Relaxed structures: P4/mcc TaTe4(100) on Pm-3m CuAu3(111)

3 cells of TaTe4(100) on 5 of CuAu3(111), with [011] along [1-21]; the film is strained by +4.4% and −1.7% in the plane and −0.7% along its normal. The learned potential PET-MAD placed the film on the substrate, for up to three pairs of terminations. DFT then relaxed up to 6 Å on each side of the interface, with the rest of the substrate held and the rest of the film rigid, and the same atoms of each slab alone.

The interface (75 Au, 25 Cu, 12 Ta and 48 Te atoms), relaxed in r2SCAN+rVV10:
160
Lattice="0 9.7949 0 -14.1378 -4.8975 0 0 0 35.84" pbc="T T F"
Au -12.74 -4.086 6.806
Au -11.305 -1.61 6.806
Au -5.65 -1.61 6.806
Au -12.705 0.805 6.806
Au -9.912 0.812 6.806
Au -7.05 0.805 6.806
Au -4.257 0.812 6.806
Au -1.395 0.805 6.806
Au -14.132 3.287 6.806
Au -8.477 3.287 6.806
Au -2.822 3.287 6.806
Au -9.878 5.702 6.806
Au -7.085 5.709 6.806
Au -4.223 5.702 6.806
Au -1.429 5.709 6.806
Cu -14.136 -1.628 6.984
Cu -8.481 -1.628 6.984
Cu -11.308 3.27 6.984
Cu -5.653 3.27 6.984
Cu -2.826 8.167 6.984
Au -12.715 -2.451 9.184
Au -9.903 -2.452 9.185
Cu -11.316 0.004 9.158
Au -8.484 0.01 9.185
Cu -5.661 0.004 9.158
Au -2.828 0.01 9.185
Cu -0.006 0.004 9.158
Au -12.731 2.446 9.185
Au -9.888 2.447 9.184
Au -7.075 2.446 9.185
Au -4.233 2.447 9.184
Au -1.42 2.446 9.185
Au -11.311 4.907 9.185
Cu -8.489 4.901 9.158
Au -5.656 4.907 9.185
Cu -2.833 4.901 9.158
Au -0.001 4.907 9.185
Au -7.06 7.344 9.184
Au -4.248 7.343 9.185
Au -1.405 7.344 9.184
Cu -11.31 -3.265 11.484
Au -12.724 -0.816 11.484
Au -9.896 -0.816 11.484
Au -7.069 -0.816 11.484
Au -4.241 -0.816 11.484
Au -11.31 1.632 11.484
Cu -8.483 1.632 11.484
Au -5.655 1.632 11.484
Cu -2.828 1.632 11.484
Au 0 1.632 11.484
Au -12.724 4.081 11.484
Au -9.896 4.081 11.484
Au -7.069 4.081 11.484
Au -4.241 4.081 11.484
Au -1.414 4.081 11.484
Au -8.483 6.53 11.484
Cu -5.655 6.53 11.484
Au -2.828 6.53 11.484
Cu 0 6.53 11.484
Au -1.414 8.979 11.484
Au -4.244 5.728 13.742
Au -1.394 5.719 13.75
Au -12.719 -4.041 13.796
Cu -8.47 -1.659 13.804
Cu -14.134 -1.641 13.799
Au -11.292 -1.627 13.796
Au -5.687 -1.632 13.815
Au -12.695 0.829 13.809
Au -9.836 0.786 13.756
Au -4.221 0.797 13.758
Au -1.398 0.807 13.773
Au -7.03 0.85 13.829
Au -14.111 3.25 13.798
Au -8.461 3.244 13.799
Au -2.816 3.236 13.777
Cu -11.318 3.266 13.801
Cu -5.658 3.251 13.78
Au -9.926 5.695 13.77
Au -7.086 5.734 13.762
Cu -2.807 8.14 13.763
Cu -2.835 4.83 15.924
Cu -14.07 4.85 15.939
Cu -8.524 4.902 15.927
Au -2.788 -0.066 16.026
Cu -11.329 0.039 15.968
Au -10.006 2.407 16.015
Au -5.686 4.807 15.978
Au -9.828 -2.52 16.138
Au -12.668 -2.404 16.145
Au -8.316 -0.162 16.087
Cu -5.635 0.017 16.062
Au -4.29 2.401 16.103
Au -0.117 4.891 16.06
Au -4.185 7.265 16.071
Au -1.456 2.421 16.153
Au -12.764 2.461 16.243
Au -11.34 4.869 16.161
Au -1.433 7.305 16.154
Au -7.085 2.379 16.297
Au -7.046 7.226 16.253
Te -9.989 0.339 18.278
Te -8.646 3.907 18.332
Te -4.224 -0.889 18.362
Te -0.555 0.362 18.381
Te -13.429 -1.038 18.454
Te -5.01 5.056 18.564
Te -6.644 1.824 19.527
Te -12.053 2.387 19.533
Te -7.283 7.237 19.53
Te -11.304 -3.118 19.574
Te -2.604 2.393 19.581
Te -1.908 6.767 19.571
Ta -2.302 -0.35 20.546
Ta -9.337 2.132 20.492
Ta -14.046 -2.83 20.571
Ta -11.644 -0.342 20.556
Ta -6.935 4.543 20.583
Ta -4.599 7.028 20.581
Te -8.931 -0.629 21.366
Te -5.012 -0.028 21.429
Te -13.68 4.226 21.412
Te -0.241 4.845 21.427
Te -9.699 4.864 21.416
Te -4.204 4.234 21.488
Te -12.171 -2.228 22.674
Te -11.155 1.543 22.652
Te -1.76 1.517 22.68
Te -7.491 2.656 22.659
Te -6.463 6.444 22.682
Te -2.741 7.567 22.683
Te -13.596 -0.855 24.82
Te -4.171 -0.855 24.82
Te -9.747 0.165 24.821
Te -0.322 0.165 24.821
Te -8.883 4.042 24.82
Te -5.035 5.062 24.821
Te -11.278 -3.11 26.087
Te -7.351 -2.477 26.078
Te -6.565 1.787 26.087
Te -12.063 2.42 26.078
Te -2.638 2.42 26.078
Te -1.853 6.685 26.087
Ta -14.029 -2.79 26.919
Ta -11.671 -0.338 26.919
Ta -2.246 -0.338 26.919
Ta -9.316 2.108 26.919
Ta -6.959 4.559 26.919
Ta -4.604 7.005 26.919
Te -9.003 -0.605 28.02
Te -4.927 -0.083 28.022
Te -13.715 4.293 28.02
Te -4.29 4.293 28.02
Te -9.639 4.815 28.022
Te -0.214 4.815 28.022
Te -12.431 -1.977 29.123
Te -10.921 1.296 29.127
Te -1.496 1.296 29.127
Te -7.718 2.921 29.123
Te -6.209 6.193 29.127
Te -3.006 7.818 29.123

The strained slab of P4/mcc TaTe4(100) alone (12 Ta and 48 Te atoms), relaxed in r2SCAN+rVV10:
60
Lattice="0 9.7949 0 -14.1378 -4.8975 0 0 0 24" pbc="T T F"
Te -13.268 -1.163 6.623
Te -3.843 -1.163 6.623
Te -10.049 0.438 6.623
Te -0.624 0.438 6.623
Te -8.556 3.734 6.623
Te -5.336 5.335 6.623
Te -11.339 -3.075 7.737
Te -6.627 1.822 7.737
Te -11.978 2.352 7.739
Te -2.552 2.352 7.739
Te -1.914 6.72 7.737
Te -7.265 7.25 7.739
Ta -14.015 -2.811 8.814
Ta -11.658 -0.362 8.817
Ta -2.233 -0.362 8.817
Ta -9.302 2.086 8.814
Ta -6.945 4.536 8.817
Ta -4.59 6.984 8.814
Te -8.898 -0.689 9.667
Te -4.994 -0.035 9.665
Te -13.611 4.208 9.667
Te -4.186 4.208 9.667
Te -9.706 4.863 9.665
Te -0.281 4.863 9.665
Te -12.135 -2.269 10.929
Te -11.18 1.543 10.93
Te -1.754 1.543 10.93
Te -7.422 2.629 10.929
Te -6.467 6.44 10.93
Te -2.709 7.526 10.929
Te -13.584 -0.877 13.018
Te -4.158 -0.877 13.018
Te -9.735 0.143 13.019
Te -0.31 0.143 13.019
Te -8.871 4.021 13.018
Te -5.023 5.041 13.019
Te -11.266 -3.132 14.286
Te -7.338 -2.499 14.276
Te -6.553 1.766 14.286
Te -12.051 2.399 14.276
Te -2.626 2.399 14.276
Te -1.841 6.663 14.286
Ta -14.017 -2.811 15.117
Ta -11.659 -0.36 15.117
Ta -2.234 -0.36 15.117
Ta -9.304 2.086 15.117
Ta -6.947 4.538 15.117
Ta -4.591 6.984 15.117
Te -8.99 -0.626 16.218
Te -4.915 -0.104 16.22
Te -13.703 4.271 16.218
Te -4.278 4.271 16.218
Te -9.627 4.793 16.22
Te -0.202 4.793 16.22
Te -12.419 -1.998 17.321
Te -10.909 1.274 17.325
Te -1.484 1.274 17.325
Te -7.706 2.899 17.321
Te -6.196 6.172 17.325
Te -2.993 7.797 17.321
